Relaxed structures: Fm-3m LaSb(100) on P-3m1 Ag2F(10-10)

4 cells of LaSb(100) on 5 of Ag2F(10-10), with [001] along [1-21-3]; the film is strained by +1.6% and −2.3% in the plane and +0.3% along its normal. The learned potential PET-MAD placed the film on the substrate, for up to three pairs of terminations. DFT then relaxed up to 6 Å on each side of the interface, with the rest of the substrate held and the rest of the film rigid, and the same atoms of each slab alone.

The interface (50 Ag, 25 F, 16 La and 16 Sb atoms), relaxed in r2SCAN+rVV10:
107
Lattice="2.9698 5.714 0 -11.8792 5.714 0 0 0 38.4" pbc="T T F"
F -8.909 5.045 7.222
F -5.939 5.045 7.222
F -2.97 5.045 7.222
F 0 5.045 7.222
F -8.909 10.759 7.222
Ag -1.488 1.105 7.39
Ag -10.397 6.819 7.39
Ag -7.427 6.819 7.39
Ag -4.457 6.819 7.39
Ag -1.488 6.819 7.39
Ag -7.432 3.644 8.4
Ag -4.462 3.644 8.4
Ag -1.492 3.644 8.4
Ag 1.477 3.644 8.4
Ag -7.432 9.358 8.4
Ag -2.973 1.667 9.691
Ag -0.003 1.667 9.691
Ag -8.913 7.381 9.691
Ag -5.943 7.381 9.691
Ag -2.973 7.381 9.691
F -10.391 5.503 10.16
F -7.421 5.503 10.16
F -4.451 5.503 10.16
F -1.481 5.504 10.16
F 1.489 5.504 10.16
Ag -5.942 3.97 11.243
Ag -2.972 3.97 11.243
Ag -0.002 3.97 11.243
Ag -8.912 9.684 11.243
Ag -5.942 9.684 11.243
Ag -1.485 1.753 12.128
Ag -10.394 7.467 12.128
Ag -7.425 7.467 12.128
Ag -4.455 7.467 12.128
Ag -1.485 7.467 12.128
F 0 0 12.985
F -8.909 5.714 12.985
F -5.94 5.714 12.985
F -2.97 5.714 12.985
F 0 5.714 12.985
Ag -4.424 3.949 13.842
Ag -7.414 3.981 13.796
Ag -1.486 3.966 13.828
Ag 1.461 3.988 13.85
Ag -7.449 9.703 13.822
Ag -5.956 7.497 14.621
Ag -2.922 1.746 14.713
Ag -8.932 7.52 14.697
Ag -2.985 7.5 14.652
Ag -0.01 1.821 14.79
F -1.518 5.739 15.538
F -7.387 5.723 15.623
F -4.487 5.747 15.609
F 1.589 5.787 15.586
F -10.322 5.741 15.664
Ag -5.901 9.685 16.328
Ag -5.942 3.982 16.431
Ag -2.958 3.997 16.401
Ag 0.052 4.092 16.488
Ag -8.912 9.745 16.469
Ag -7.464 7.487 17.169
Ag -4.559 7.458 17.163
Ag -1.529 7.524 17.156
Ag -10.421 7.502 17.259
Ag -1.411 2.077 17.672
F 0.102 6.098 17.906
Ag -4.365 3.926 18.843
Ag -1.725 4.827 18.818
F -9.021 6.254 18.788
Ag -7.064 9.617 18.798
Ag -7.221 3.752 18.945
F -6.379 6.246 18.927
F -3.287 6.701 19.028
F -9.246 10.635 19.052
Ag 0.533 3.406 19.227
La -7.771 6.281 20.761
La -3.372 7.219 21.243
Sb -0.432 5.826 21.254
Sb -6.142 9.053 21.286
La -9.208 10.429 21.3
Sb -4.958 4.392 21.417
Sb -10.767 7.596 21.407
La -1.962 2.993 21.45
Sb -7.801 6.066 24.535
Sb -1.921 3.1 24.63
La -4.911 4.554 24.604
La -0.427 5.95 24.589
Sb -3.391 7.384 24.601
La -10.736 7.468 24.606
La -6.307 8.907 24.561
Sb -9.274 10.343 24.625
Sb -4.86 4.58 27.841
Sb -0.405 6.009 27.841
Sb -10.8 7.437 27.841
Sb -6.345 8.866 27.841
La -1.882 3.151 27.871
La -7.822 6.008 27.871
La -3.367 7.437 27.871
La -9.307 10.294 27.871
La -4.859 4.587 31.002
La -0.404 6.016 31.002
La -10.798 7.444 31.002
La -6.344 8.873 31.002
Sb -1.889 3.156 31.169
Sb -7.829 6.013 31.169
Sb -3.374 7.441 31.169
Sb -9.314 10.298 31.169

The strained slab of Fm-3m LaSb(100) alone (16 La and 16 Sb atoms), relaxed in r2SCAN+rVV10:
32
Lattice="2.9698 5.714 0 -11.8792 5.714 0 0 0 23.04" pbc="T T F"
Sb -4.838 4.605 6.585
Sb -0.384 6.034 6.585
Sb -10.778 7.462 6.585
Sb -6.323 8.89 6.586
La -1.868 3.176 6.71
La -7.808 6.033 6.71
La -3.353 7.462 6.71
La -9.293 10.319 6.71
Sb -1.867 3.173 9.9
La -4.836 4.601 9.863
Sb -7.807 6.029 9.9
La -0.382 6.029 9.863
La -10.776 7.457 9.863
Sb -3.352 7.458 9.9
La -6.321 8.886 9.863
Sb -9.292 10.315 9.9
Sb -4.838 4.594 13.132
Sb -0.383 6.022 13.132
Sb -10.778 7.451 13.132
Sb -6.323 8.879 13.132
La -1.86 3.165 13.163
La -7.8 6.022 13.163
La -3.345 7.45 13.163
La -9.285 10.307 13.163
La -4.837 4.601 16.293
La -0.382 6.029 16.293
La -10.776 7.458 16.293
La -6.321 8.886 16.293
Sb -1.867 3.169 16.46
Sb -7.807 6.026 16.46
Sb -3.352 7.455 16.46
Sb -9.292 10.312 16.46
